Relaxed structures from a DFT study of these cases:
- a 2-atom Au cluster on bare Si(100), with buckled dimers (p(2×2))
- a single Au adatom on bare Si(100), with buckled dimers (p(2×2))
- a 3-atom Au cluster on bare Si(100), with buckled dimers (p(2×2))
- a 4-atom Au cluster on bare Si(100), with buckled dimers (p(2×2))
- a 5-atom Au cluster on bare Si(100), with buckled dimers (p(2×2))
- a 6-atom Au cluster on bare Si(100), with buckled dimers (p(2×2))

They can include metastable forms and reference structures, such as a clean host or a free molecule. Learned potentials proposed many of the starting structures, and made any amorphous part.

A slab (AuH16Si56, net moment 1 μB), relaxed in r2SCAN+rVV10 with the first 32 atoms held:
73
Lattice="10.8715 0 0 0 10.8715 0 0 0 27.7" pbc="T T F"
H 0.814 0.798 2.007
H 6.227 0.815 2
H 1.92 1.904 2.007
H 7.338 1.927 2
H 3.515 3.532 2.007
H 8.969 3.509 2
H 4.622 4.638 2.007
H 10.08 4.621 2
H 6.25 6.233 2.007
H 0.791 6.251 2
H 7.356 7.34 2.007
H 1.903 7.362 2
H 3.533 8.945 2
H 8.951 8.968 2.007
H 4.644 10.056 2
H 10.057 10.074 2.007
Si 0 0 2.928
Si 5.436 0 2.928
Si 2.718 2.718 2.928
Si 8.154 2.718 2.928
Si 0 5.436 2.928
Si 5.436 5.436 2.928
Si 2.718 8.154 2.928
Si 8.154 8.154 2.928
Si 4.077 1.359 4.287
Si 9.513 1.359 4.287
Si 1.359 4.077 4.287
Si 6.795 4.077 4.287
Si 4.077 6.795 4.287
Si 9.513 6.795 4.287
Si 1.359 9.513 4.287
Si 6.795 9.513 4.287
Si 8.145 0.013 5.649
Si 5.477 2.687 5.649
Si 10.828 2.762 5.637
Si 2.706 5.445 5.648
Si 8.173 5.417 5.641
Si 0.032 8.113 5.649
Si 5.391 8.199 5.633
Si 2.729 10.861 5.64
Si 1.336 1.383 6.893
Si 4.092 4.063 6.927
Si 6.779 6.811 6.878
Si 9.527 9.498 6.927
Si 6.837 1.368 7.095
Si 9.501 4.089 7.104
Si 1.351 6.753 7.095
Si 4.061 9.529 7.085
Si 2.727 2.692 8.23
Si 5.458 5.451 8.227
Si 8.138 8.131 8.227
Si 0.026 10.864 8.23
Si 5.446 0.035 8.456
Si 8.184 2.738 8.545
Si 10.852 5.406 8.545
Si 2.683 8.144 8.456
Si 4.037 1.458 9.709
Si 4.172 6.794 9.695
Si 6.796 9.418 9.695
Si 1.26 9.553 9.709
Si 9.68 1.321 9.796
Si 1.398 3.91 9.796
Si 6.668 4.127 9.803
Si 9.463 6.922 9.803
Si 3.463 4.715 10.485
Si 8.874 10.128 10.485
Si 7.405 6.185 10.659
Si 2.516 0.202 10.994
Si 0.747 1.971 11.017
Si 4.995 3.115 11.141
Si 5.684 7.906 11.128
Si 10.475 8.595 11.14
Au 4.063 9.526 11.977

A slab (AuH16Si56, net moment 1 μB), relaxed in PBEsol with the first 32 atoms held:
73
Lattice="10.8715 0 0 0 10.8715 0 0 0 27.7" pbc="T T F"
H 0.814 0.798 2.007
H 6.227 0.815 2
H 1.92 1.904 2.007
H 7.338 1.927 2
H 3.515 3.532 2.007
H 8.969 3.509 2
H 4.622 4.638 2.007
H 10.08 4.621 2
H 6.25 6.233 2.007
H 0.791 6.251 2
H 7.356 7.34 2.007
H 1.903 7.362 2
H 3.533 8.945 2
H 8.951 8.968 2.007
H 4.644 10.056 2
H 10.057 10.074 2.007
Si 0 0 2.928
Si 5.436 0 2.928
Si 2.718 2.718 2.928
Si 8.154 2.718 2.928
Si 0 5.436 2.928
Si 5.436 5.436 2.928
Si 2.718 8.154 2.928
Si 8.154 8.154 2.928
Si 4.077 1.359 4.287
Si 9.513 1.359 4.287
Si 1.359 4.077 4.287
Si 6.795 4.077 4.287
Si 4.077 6.795 4.287
Si 9.513 6.795 4.287
Si 1.359 9.513 4.287
Si 6.795 9.513 4.287
Si 8.146 0.012 5.644
Si 5.478 2.685 5.645
Si 10.826 2.764 5.636
Si 2.706 5.444 5.644
Si 8.173 5.417 5.635
Si 0.033 8.112 5.645
Si 5.388 8.202 5.63
Si 2.727 10.863 5.638
Si 1.334 1.384 6.893
Si 4.09 4.06 6.922
Si 6.779 6.811 6.87
Si 9.53 9.499 6.922
Si 6.841 1.368 7.086
Si 9.498 4.092 7.097
Si 1.35 6.749 7.086
Si 4.058 9.532 7.079
Si 2.724 2.695 8.231
Si 5.46 5.451 8.217
Si 8.139 8.13 8.217
Si 0.023 10.866 8.231
Si 5.445 0.04 8.44
Si 2.679 8.145 8.44
Si 8.178 2.743 8.53
Si 10.847 5.412 8.53
Si 4.055 1.47 9.697
Si 4.17 6.8 9.673
Si 6.79 9.42 9.673
Si 1.248 9.535 9.697
Si 9.671 1.334 9.788
Si 1.385 3.919 9.788
Si 6.652 4.113 9.791
Si 9.476 6.937 9.79
Si 3.477 4.698 10.42
Si 8.892 10.114 10.419
Si 7.395 6.194 10.602
Si 2.532 0.186 10.947
Si 0.772 1.947 10.962
Si 5.687 7.903 11.107
Si 4.998 3.107 11.166
Si 10.482 8.592 11.166
Au 4.073 9.517 11.933

A slab (AuH16Si56, net moment 1 μB), relaxed in rev-vdW-DF2 with the first 32 atoms held:
73
Lattice="10.8715 0 0 0 10.8715 0 0 0 27.7" pbc="T T F"
H 0.814 0.798 2.007
H 6.227 0.815 2
H 1.92 1.904 2.007
H 7.338 1.927 2
H 3.515 3.532 2.007
H 8.969 3.509 2
H 4.622 4.638 2.007
H 10.08 4.621 2
H 6.25 6.233 2.007
H 0.791 6.251 2
H 7.356 7.34 2.007
H 1.903 7.362 2
H 3.533 8.945 2
H 8.951 8.968 2.007
H 4.644 10.056 2
H 10.057 10.074 2.007
Si 0 0 2.928
Si 5.436 0 2.928
Si 2.718 2.718 2.928
Si 8.154 2.718 2.928
Si 0 5.436 2.928
Si 5.436 5.436 2.928
Si 2.718 8.154 2.928
Si 8.154 8.154 2.928
Si 4.077 1.359 4.287
Si 9.513 1.359 4.287
Si 1.359 4.077 4.287
Si 6.795 4.077 4.287
Si 4.077 6.795 4.287
Si 9.513 6.795 4.287
Si 1.359 9.513 4.287
Si 6.795 9.513 4.287
Si 10.828 2.762 5.648
Si 8.172 5.418 5.649
Si 5.391 8.198 5.645
Si 8.146 0.011 5.658
Si 5.475 2.688 5.659
Si 2.707 5.444 5.657
Si 0.03 8.115 5.659
Si 2.728 10.862 5.651
Si 1.335 1.383 6.917
Si 4.089 4.063 6.95
Si 6.781 6.809 6.9
Si 9.527 9.501 6.95
Si 6.836 1.366 7.109
Si 9.5 4.09 7.12
Si 1.353 6.754 7.109
Si 4.06 9.53 7.104
Si 2.726 2.69 8.265
Si 5.461 5.449 8.258
Si 8.141 8.129 8.258
Si 0.028 10.864 8.265
Si 5.445 0.037 8.481
Si 2.682 8.145 8.481
Si 8.18 2.737 8.563
Si 10.853 5.41 8.563
Si 4.172 6.797 9.73
Si 6.793 9.418 9.73
Si 9.673 1.328 9.833
Si 4.048 1.464 9.751
Si 1.39 3.917 9.833
Si 6.664 4.112 9.839
Si 9.477 6.926 9.839
Si 1.254 9.541 9.751
Si 3.467 4.71 10.528
Si 8.879 10.123 10.528
Si 7.417 6.172 10.704
Si 2.522 0.196 11.029
Si 0.738 1.981 11.075
Si 5.01 3.098 11.231
Si 5.682 7.908 11.178
Si 10.492 8.58 11.231
Au 4.063 9.528 12.073

A slab (Au2H16Si56), relaxed in r2SCAN+rVV10 with the first 32 atoms held:
74
Lattice="10.8715 0 0 0 10.8715 0 0 0 27.7" pbc="T T F"
H 0.814 0.798 2.007
H 6.227 0.815 2
H 1.92 1.904 2.007
H 7.338 1.927 2
H 3.515 3.532 2.007
H 8.969 3.509 2
H 4.622 4.638 2.007
H 10.08 4.621 2
H 6.25 6.233 2.007
H 0.791 6.251 2
H 7.356 7.34 2.007
H 1.903 7.362 2
H 3.533 8.945 2
H 8.951 8.968 2.007
H 4.644 10.056 2
H 10.057 10.074 2.007
Si 0 0 2.928
Si 5.436 0 2.928
Si 2.718 2.718 2.928
Si 8.154 2.718 2.928
Si 0 5.436 2.928
Si 5.436 5.436 2.928
Si 2.718 8.154 2.928
Si 8.154 8.154 2.928
Si 4.077 1.359 4.287
Si 9.513 1.359 4.287
Si 1.359 4.077 4.287
Si 6.795 4.077 4.287
Si 4.077 6.795 4.287
Si 9.513 6.795 4.287
Si 1.359 9.513 4.287
Si 6.795 9.513 4.287
Si 8.125 0.021 5.638
Si 5.454 2.688 5.644
Si 10.847 2.752 5.637
Si 8.18 5.422 5.644
Si 2.696 5.454 5.649
Si 0.037 8.123 5.644
Si 5.414 8.18 5.649
Si 2.745 10.84 5.644
Si 1.368 1.366 6.897
Si 4.075 4.072 6.924
Si 6.797 6.801 6.924
Si 9.511 9.5 6.897
Si 6.767 1.331 7.081
Si 9.537 4.109 7.081
Si 1.386 6.813 7.103
Si 4.056 9.489 7.104
Si 10.834 0.038 8.192
Si 2.683 2.729 8.249
Si 5.407 5.466 8.223
Si 8.144 8.189 8.25
Si 8.132 2.739 8.391
Si 0.052 5.477 8.509
Si 5.395 10.82 8.509
Si 2.738 8.134 8.574
Si 9.54 1.332 9.628
Si 6.716 4.155 9.604
Si 4.009 1.442 9.759
Si 1.462 4.024 9.776
Si 9.429 6.861 9.76
Si 6.848 9.41 9.777
Si 1.24 9.629 9.781
Si 4.2 6.672 9.854
Si 1.894 0.854 10.631
Si 10.014 8.976 10.632
Si 0.146 2.518 11.046
Si 5.185 3.049 11.014
Si 3.374 4.767 11.002
Si 7.823 5.684 11.015
Si 6.105 7.497 11.002
Si 8.352 10.728 11.046
Au 6.875 1.581 11.941
Au 9.29 3.996 11.941

A slab (Au2H16Si56), relaxed in r2SCAN+rVV10 with the first 32 atoms held:
74
Lattice="10.8715 0 0 0 10.8715 0 0 0 27.7" pbc="T T F"
H 0.814 0.798 2.007
H 6.227 0.815 2
H 1.92 1.904 2.007
H 7.338 1.927 2
H 3.515 3.532 2.007
H 8.969 3.509 2
H 4.622 4.638 2.007
H 10.08 4.621 2
H 6.25 6.233 2.007
H 0.791 6.251 2
H 7.356 7.34 2.007
H 1.903 7.362 2
H 3.533 8.945 2
H 8.951 8.968 2.007
H 4.644 10.056 2
H 10.057 10.074 2.007
Si 0 0 2.928
Si 5.436 0 2.928
Si 2.718 2.718 2.928
Si 8.154 2.718 2.928
Si 0 5.436 2.928
Si 5.436 5.436 2.928
Si 2.718 8.154 2.928
Si 8.154 8.154 2.928
Si 4.077 1.359 4.287
Si 9.513 1.359 4.287
Si 1.359 4.077 4.287
Si 6.795 4.077 4.287
Si 4.077 6.795 4.287
Si 9.513 6.795 4.287
Si 1.359 9.513 4.287
Si 6.795 9.513 4.287
Si 8.145 0.007 5.646
Si 5.481 2.676 5.64
Si 10.825 2.764 5.643
Si 2.711 5.445 5.646
Si 8.168 5.422 5.642
Si 0.042 8.109 5.641
Si 5.39 8.2 5.642
Si 2.725 10.865 5.647
Si 1.333 1.385 6.906
Si 4.102 4.054 6.909
Si 6.776 6.814 6.893
Si 9.535 9.487 6.909
Si 6.816 1.342 7.09
Si 9.493 4.096 7.103
Si 1.377 6.774 7.09
Si 4.055 9.535 7.098
Si 10.87 0 8.236
Si 2.718 2.72 8.236
Si 5.449 5.44 8.228
Si 8.149 8.14 8.229
Si 5.43 0.016 8.496
Si 8.158 2.707 8.505
Si 0.011 5.432 8.505
Si 2.702 8.16 8.495
Si 4.187 6.777 9.728
Si 6.812 9.403 9.73
Si 9.668 1.365 9.774
Si 4.075 1.51 9.769
Si 1.354 3.922 9.775
Si 6.647 4.056 9.758
Si 9.534 6.943 9.759
Si 1.209 9.515 9.769
Si 2.02 0.7 10.51
Si 3.413 4.719 10.502
Si 7.519 6.072 10.506
Si 8.872 10.177 10.502
Si 5.908 7.681 11.082
Si 0.444 2.275 11.236
Si 4.995 3.158 11.226
Si 10.433 8.595 11.226
Au 5.413 8.137 13.235
Au 4.677 8.801 15.554

A slab (Au2H16Si56), relaxed in PBEsol with the first 32 atoms held:
74
Lattice="10.8715 0 0 0 10.8715 0 0 0 27.7" pbc="T T F"
H 0.814 0.798 2.007
H 6.227 0.815 2
H 1.92 1.904 2.007
H 7.338 1.927 2
H 3.515 3.532 2.007
H 8.969 3.509 2
H 4.622 4.638 2.007
H 10.08 4.621 2
H 6.25 6.233 2.007
H 0.791 6.251 2
H 7.356 7.34 2.007
H 1.903 7.362 2
H 3.533 8.945 2
H 8.951 8.968 2.007
H 4.644 10.056 2
H 10.057 10.074 2.007
Si 0 0 2.928
Si 5.436 0 2.928
Si 2.718 2.718 2.928
Si 8.154 2.718 2.928
Si 0 5.436 2.928
Si 5.436 5.436 2.928
Si 2.718 8.154 2.928
Si 8.154 8.154 2.928
Si 4.077 1.359 4.287
Si 9.513 1.359 4.287
Si 1.359 4.077 4.287
Si 6.795 4.077 4.287
Si 4.077 6.795 4.287
Si 9.513 6.795 4.287
Si 1.359 9.513 4.287
Si 6.795 9.513 4.287
Si 8.124 0.021 5.633
Si 5.454 2.688 5.643
Si 10.847 2.752 5.634
Si 8.18 5.421 5.641
Si 2.695 5.455 5.644
Si 0.04 8.119 5.639
Si 5.414 8.18 5.646
Si 2.749 10.836 5.638
Si 1.372 1.363 6.886
Si 4.072 4.074 6.921
Si 6.797 6.802 6.921
Si 9.511 9.499 6.887
Si 6.765 1.327 7.075
Si 9.541 4.112 7.074
Si 1.39 6.814 7.097
Si 4.054 9.485 7.097
Si 10.842 0.033 8.179
Si 2.683 2.725 8.245
Si 5.399 5.472 8.22
Si 8.147 8.188 8.243
Si 8.136 2.737 8.372
Si 0.054 5.479 8.498
Si 5.394 10.817 8.498
Si 2.737 8.134 8.566
Si 9.544 1.333 9.604
Si 6.719 4.15 9.578
Si 4.012 1.437 9.747
Si 9.433 6.859 9.748
Si 1.454 4.022 9.763
Si 6.85 9.415 9.762
Si 1.243 9.628 9.767
Si 4.194 6.683 9.855
Si 1.873 0.876 10.579
Si 9.993 9 10.575
Si 0.131 2.524 11.031
Si 5.193 3.047 10.986
Si 3.39 4.746 10.95
Si 7.823 5.676 10.987
Si 6.127 7.485 10.963
Si 8.348 10.743 11.027
Au 6.923 1.637 11.901
Au 9.236 3.947 11.902

A slab (Au2H16Si56), relaxed in rev-vdW-DF2 with the first 32 atoms held:
74
Lattice="10.8715 0 0 0 10.8715 0 0 0 27.7" pbc="T T F"
H 0.814 0.798 2.007
H 6.227 0.815 2
H 1.92 1.904 2.007
H 7.338 1.927 2
H 3.515 3.532 2.007
H 8.969 3.509 2
H 4.622 4.638 2.007
H 10.08 4.621 2
H 6.25 6.233 2.007
H 0.791 6.251 2
H 7.356 7.34 2.007
H 1.903 7.362 2
H 3.533 8.945 2
H 8.951 8.968 2.007
H 4.644 10.056 2
H 10.057 10.074 2.007
Si 0 0 2.928
Si 5.436 0 2.928
Si 2.718 2.718 2.928
Si 8.154 2.718 2.928
Si 0 5.436 2.928
Si 5.436 5.436 2.928
Si 2.718 8.154 2.928
Si 8.154 8.154 2.928
Si 4.077 1.359 4.287
Si 9.513 1.359 4.287
Si 1.359 4.077 4.287
Si 6.795 4.077 4.287
Si 4.077 6.795 4.287
Si 9.513 6.795 4.287
Si 1.359 9.513 4.287
Si 6.795 9.513 4.287
Si 8.126 0.02 5.648
Si 10.848 2.75 5.648
Si 5.454 2.69 5.656
Si 8.178 5.422 5.655
Si 2.697 5.454 5.658
Si 0.036 8.123 5.653
Si 5.415 8.179 5.658
Si 2.745 10.839 5.652
Si 1.369 1.363 6.918
Si 4.075 4.077 6.948
Si 6.794 6.8 6.948
Si 9.512 9.501 6.918
Si 6.769 1.333 7.098
Si 9.536 4.106 7.097
Si 1.385 6.811 7.117
Si 4.057 9.489 7.117
Si 10.837 0.037 8.226
Si 2.684 2.729 8.278
Si 5.408 5.465 8.265
Si 8.144 8.188 8.278
Si 8.135 2.737 8.421
Si 0.051 5.474 8.529
Si 5.398 10.821 8.529
Si 2.74 8.132 8.592
Si 6.722 4.15 9.648
Si 9.54 1.332 9.672
Si 4.018 1.443 9.788
Si 1.456 4.025 9.809
Si 9.429 6.853 9.79
Si 6.847 9.416 9.808
Si 1.25 9.62 9.816
Si 4.191 6.682 9.9
Si 1.905 0.847 10.682
Si 10.023 8.967 10.68
Si 0.142 2.525 11.099
Si 5.184 3.049 11.061
Si 3.357 4.778 11.059
Si 7.822 5.687 11.065
Si 6.096 7.515 11.059
Si 8.348 10.729 11.099
Au 6.858 1.575 12.03
Au 9.3 4.011 12.031

A slab (Au2H16Si56), relaxed in PBEsol with the first 32 atoms held:
74
Lattice="10.8715 0 0 0 10.8715 0 0 0 27.7" pbc="T T F"
H 0.814 0.798 2.007
H 6.227 0.815 2
H 1.92 1.904 2.007
H 7.338 1.927 2
H 3.515 3.532 2.007
H 8.969 3.509 2
H 4.622 4.638 2.007
H 10.08 4.621 2
H 6.25 6.233 2.007
H 0.791 6.251 2
H 7.356 7.34 2.007
H 1.903 7.362 2
H 3.533 8.945 2
H 8.951 8.968 2.007
H 4.644 10.056 2
H 10.057 10.074 2.007
Si 0 0 2.928
Si 5.436 0 2.928
Si 2.718 2.718 2.928
Si 8.154 2.718 2.928
Si 0 5.436 2.928
Si 5.436 5.436 2.928
Si 2.718 8.154 2.928
Si 8.154 8.154 2.928
Si 4.077 1.359 4.287
Si 9.513 1.359 4.287
Si 1.359 4.077 4.287
Si 6.795 4.077 4.287
Si 4.077 6.795 4.287
Si 9.513 6.795 4.287
Si 1.359 9.513 4.287
Si 6.795 9.513 4.287
Si 8.147 0.004 5.642
Si 5.484 2.673 5.638
Si 10.821 2.769 5.639
Si 2.714 5.443 5.641
Si 8.167 5.423 5.636
Si 0.045 8.106 5.638
Si 5.386 8.204 5.638
Si 2.723 10.867 5.642
Si 1.331 1.387 6.899
Si 4.104 4.054 6.906
Si 6.775 6.814 6.885
Si 9.535 9.485 6.907
Si 6.82 1.337 7.082
Si 9.489 4.101 7.095
Si 1.381 6.77 7.082
Si 4.051 9.539 7.09
Si 10.87 0 8.229
Si 2.718 2.719 8.229
Si 5.453 5.442 8.224
Si 8.147 8.137 8.226
Si 5.429 0.017 8.48
Si 8.159 2.706 8.489
Si 0.013 5.431 8.489
Si 2.702 8.161 8.48
Si 6.637 4.038 9.743
Si 4.191 6.787 9.714
Si 9.553 6.953 9.743
Si 6.803 9.4 9.716
Si 9.68 1.382 9.76
Si 4.088 1.517 9.753
Si 1.337 3.911 9.76
Si 1.202 9.503 9.753
Si 2.01 0.709 10.445
Si 3.419 4.702 10.432
Si 7.517 6.074 10.435
Si 8.889 10.172 10.432
Si 5.916 7.673 11.076
Si 0.447 2.272 11.245
Si 4.99 3.159 11.231
Si 10.432 8.6 11.23
Au 5.46 8.097 13.243
Au 4.76 8.736 15.575

A slab (Au2H16Si56), relaxed in rev-vdW-DF2 with the first 32 atoms held:
74
Lattice="10.8715 0 0 0 10.8715 0 0 0 27.7" pbc="T T F"
H 0.814 0.798 2.007
H 6.227 0.815 2
H 1.92 1.904 2.007
H 7.338 1.927 2
H 3.515 3.532 2.007
H 8.969 3.509 2
H 4.622 4.638 2.007
H 10.08 4.621 2
H 6.25 6.233 2.007
H 0.791 6.251 2
H 7.356 7.34 2.007
H 1.903 7.362 2
H 3.533 8.945 2
H 8.951 8.968 2.007
H 4.644 10.056 2
H 10.057 10.074 2.007
Si 0 0 2.928
Si 5.436 0 2.928
Si 2.718 2.718 2.928
Si 8.154 2.718 2.928
Si 0 5.436 2.928
Si 5.436 5.436 2.928
Si 2.718 8.154 2.928
Si 8.154 8.154 2.928
Si 4.077 1.359 4.287
Si 9.513 1.359 4.287
Si 1.359 4.077 4.287
Si 6.795 4.077 4.287
Si 4.077 6.795 4.287
Si 9.513 6.795 4.287
Si 1.359 9.513 4.287
Si 6.795 9.513 4.287
Si 8.146 0.005 5.655
Si 5.481 2.676 5.651
Si 10.826 2.764 5.654
Si 2.713 5.443 5.655
Si 8.168 5.422 5.651
Si 0.042 8.109 5.651
Si 5.391 8.199 5.652
Si 2.724 10.866 5.656
Si 1.334 1.384 6.93
Si 4.101 4.053 6.932
Si 6.778 6.812 6.914
Si 9.536 9.489 6.933
Si 6.818 1.341 7.105
Si 9.493 4.097 7.118
Si 1.377 6.772 7.105
Si 4.054 9.536 7.113
Si 2.719 2.718 8.271
Si 5.451 5.438 8.259
Si 8.151 8.139 8.26
Si 0 10.87 8.271
Si 5.429 0.018 8.516
Si 8.159 2.707 8.527
Si 0.012 5.431 8.527
Si 2.701 8.161 8.516
Si 9.672 1.375 9.813
Si 4.085 1.51 9.809
Si 1.344 3.919 9.814
Si 6.644 4.045 9.796
Si 4.183 6.779 9.761
Si 9.546 6.946 9.797
Si 6.81 9.408 9.764
Si 1.209 9.506 9.809
Si 3.412 4.714 10.547
Si 7.525 6.066 10.55
Si 8.877 10.178 10.546
Si 2.022 0.697 10.556
Si 5.901 7.688 11.128
Si 0.432 2.287 11.318
Si 5.009 3.142 11.309
Si 10.448 8.581 11.309
Au 5.368 8.183 13.283
Au 4.565 8.915 15.591

A slab (Au3H16Si56, net moment 1 μB), relaxed in r2SCAN+rVV10 with the first 32 atoms held:
75
Lattice="10.8715 0 0 0 10.8715 0 0 0 27.7" pbc="T T F"
H 0.814 0.798 2.007
H 6.227 0.815 2
H 1.92 1.904 2.007
H 7.338 1.927 2
H 3.515 3.532 2.007
H 8.969 3.509 2
H 4.622 4.638 2.007
H 10.08 4.621 2
H 6.25 6.233 2.007
H 0.791 6.251 2
H 7.356 7.34 2.007
H 1.903 7.362 2
H 3.533 8.945 2
H 8.951 8.968 2.007
H 4.644 10.056 2
H 10.057 10.074 2.007
Si 0 0 2.928
Si 5.436 0 2.928
Si 2.718 2.718 2.928
Si 8.154 2.718 2.928
Si 0 5.436 2.928
Si 5.436 5.436 2.928
Si 2.718 8.154 2.928
Si 8.154 8.154 2.928
Si 4.077 1.359 4.287
Si 9.513 1.359 4.287
Si 1.359 4.077 4.287
Si 6.795 4.077 4.287
Si 4.077 6.795 4.287
Si 9.513 6.795 4.287
Si 1.359 9.513 4.287
Si 6.795 9.513 4.287
Si 8.129 0.022 5.641
Si 5.469 2.677 5.648
Si 10.838 2.746 5.647
Si 2.702 5.45 5.637
Si 0.018 8.125 5.649
Si 5.415 8.187 5.646
Si 8.18 5.417 5.655
Si 2.732 10.87 5.659
Si 1.347 1.39 6.938
Si 4.08 4.056 6.901
Si 6.793 6.799 6.92
Si 9.49 9.508 6.915
Si 6.817 1.352 7.104
Si 9.496 4.056 7.104
Si 1.359 6.772 7.071
Si 4.106 9.551 7.082
Si 5.473 5.379 8.199
Si 10.866 10.847 8.224
Si 2.719 2.744 8.262
Si 8.146 8.155 8.271
Si 2.743 8.16 8.399
Si 5.464 0.042 8.54
Si 10.867 5.395 8.484
Si 8.147 2.696 8.556
Si 4.174 6.722 9.564
Si 1.324 9.561 9.636
Si 9.468 6.852 9.7
Si 9.639 1.276 9.815
Si 4.018 1.496 9.753
Si 1.435 4.018 9.78
Si 6.693 4.139 9.795
Si 6.856 9.442 9.836
Si 8.961 10.08 10.678
Si 2.355 0.352 10.948
Si 0.659 2.106 10.948
Si 7.648 5.971 10.903
Si 4.792 3.378 10.989
Si 3.084 5.21 11.016
Si 5.885 7.611 10.961
Si 10.701 8.371 11.019
Au 1.465 6.893 12.021
Au 3.474 9.72 12.279
Au 4.152 7.129 12.482

A slab (Au3H16Si56, net moment 1 μB), relaxed in r2SCAN+rVV10 with the first 32 atoms held:
75
Lattice="10.8715 0 0 0 10.8715 0 0 0 27.7" pbc="T T F"
H 0.814 0.798 2.007
H 6.227 0.815 2
H 1.92 1.904 2.007
H 7.338 1.927 2
H 3.515 3.532 2.007
H 8.969 3.509 2
H 4.622 4.638 2.007
H 10.08 4.621 2
H 6.25 6.233 2.007
H 0.791 6.251 2
H 7.356 7.34 2.007
H 1.903 7.362 2
H 3.533 8.945 2
H 8.951 8.968 2.007
H 4.644 10.056 2
H 10.057 10.074 2.007
Si 0 0 2.928
Si 5.436 0 2.928
Si 2.718 2.718 2.928
Si 8.154 2.718 2.928
Si 0 5.436 2.928
Si 5.436 5.436 2.928
Si 2.718 8.154 2.928
Si 8.154 8.154 2.928
Si 4.077 1.359 4.287
Si 9.513 1.359 4.287
Si 1.359 4.077 4.287
Si 6.795 4.077 4.287
Si 4.077 6.795 4.287
Si 9.513 6.795 4.287
Si 1.359 9.513 4.287
Si 6.795 9.513 4.287
Si 8.129 0.028 5.646
Si 5.463 2.689 5.642
Si 10.842 2.732 5.648
Si 8.169 5.422 5.634
Si 2.719 5.455 5.649
Si 0.04 8.126 5.639
Si 5.392 8.193 5.642
Si 2.729 10.848 5.647
Si 1.345 1.341 6.938
Si 4.101 4.066 6.932
Si 6.761 6.793 6.895
Si 9.521 9.513 6.898
Si 6.771 1.34 7.099
Si 9.495 4.077 7.062
Si 1.409 6.823 7.08
Si 4.069 9.535 7.103
Si 2.735 2.691 8.222
Si 8.134 8.162 8.174
Si 5.468 5.425 8.261
Si 0.01 10.805 8.281
Si 0.036 5.433 8.387
Si 8.106 2.723 8.466
Si 2.766 8.183 8.543
Si 5.391 0.019 8.55
Si 9.472 6.866 9.55
Si 1.442 4.01 9.617
Si 9.598 1.369 9.699
Si 3.955 1.475 9.834
Si 6.728 4.138 9.786
Si 4.223 6.729 9.756
Si 6.817 9.382 9.759
Si 1.342 9.617 9.84
Si 8.831 10.224 10.521
Si 3.104 5.035 10.933
Si 2.064 0.678 11.016
Si 0.338 2.465 11.011
Si 4.848 3.331 10.978
Si 7.962 5.761 10.999
Si 6.134 7.468 10.967
Si 10.452 8.524 10.953
Au 9.719 4.101 11.971
Au 1.584 6.124 12.283
Au 9.818 6.789 12.429

A slab (Au3H16Si56, net moment 1 μB), relaxed in r2SCAN+rVV10 with the first 32 atoms held:
75
Lattice="10.8715 0 0 0 10.8715 0 0 0 27.7" pbc="T T F"
H 0.814 0.798 2.007
H 6.227 0.815 2
H 1.92 1.904 2.007
H 7.338 1.927 2
H 3.515 3.532 2.007
H 8.969 3.509 2
H 4.622 4.638 2.007
H 10.08 4.621 2
H 6.25 6.233 2.007
H 0.791 6.251 2
H 7.356 7.34 2.007
H 1.903 7.362 2
H 3.533 8.945 2
H 8.951 8.968 2.007
H 4.644 10.056 2
H 10.057 10.074 2.007
Si 0 0 2.928
Si 5.436 0 2.928
Si 2.718 2.718 2.928
Si 8.154 2.718 2.928
Si 0 5.436 2.928
Si 5.436 5.436 2.928
Si 2.718 8.154 2.928
Si 8.154 8.154 2.928
Si 4.077 1.359 4.287
Si 9.513 1.359 4.287
Si 1.359 4.077 4.287
Si 6.795 4.077 4.287
Si 4.077 6.795 4.287
Si 9.513 6.795 4.287
Si 1.359 9.513 4.287
Si 6.795 9.513 4.287
Si 8.128 0.029 5.646
Si 5.463 2.689 5.642
Si 10.845 2.729 5.65
Si 8.171 5.42 5.634
Si 2.719 5.455 5.649
Si 0.04 8.126 5.638
Si 5.393 8.193 5.644
Si 2.73 10.848 5.647
Si 1.35 1.34 6.941
Si 4.1 4.065 6.932
Si 6.766 6.793 6.894
Si 9.523 9.516 6.896
Si 6.769 1.34 7.1
Si 9.494 4.071 7.064
Si 1.408 6.822 7.079
Si 4.071 9.536 7.105
Si 2.739 2.69 8.229
Si 8.139 8.164 8.174
Si 5.473 5.422 8.257
Si 0.016 10.801 8.281
Si 0.036 5.428 8.384
Si 8.106 2.717 8.472
Si 2.764 8.184 8.539
Si 5.392 0.022 8.555
Si 9.473 6.86 9.546
Si 1.437 4.006 9.619
Si 9.599 1.355 9.698
Si 4.22 6.726 9.743
Si 3.953 1.475 9.845
Si 6.726 4.136 9.791
Si 6.822 9.383 9.761
Si 1.343 9.613 9.844
Si 8.844 10.203 10.528
Si 3.088 5.053 10.931
Si 2.065 0.67 11.029
Si 0.335 2.456 11.008
Si 4.836 3.344 10.981
Si 7.956 5.769 10.996
Si 6.127 7.468 10.957
Si 10.47 8.492 10.964
Au 9.715 4.084 11.967
Au 1.564 6.241 12.206
Au 9.782 6.77 12.449
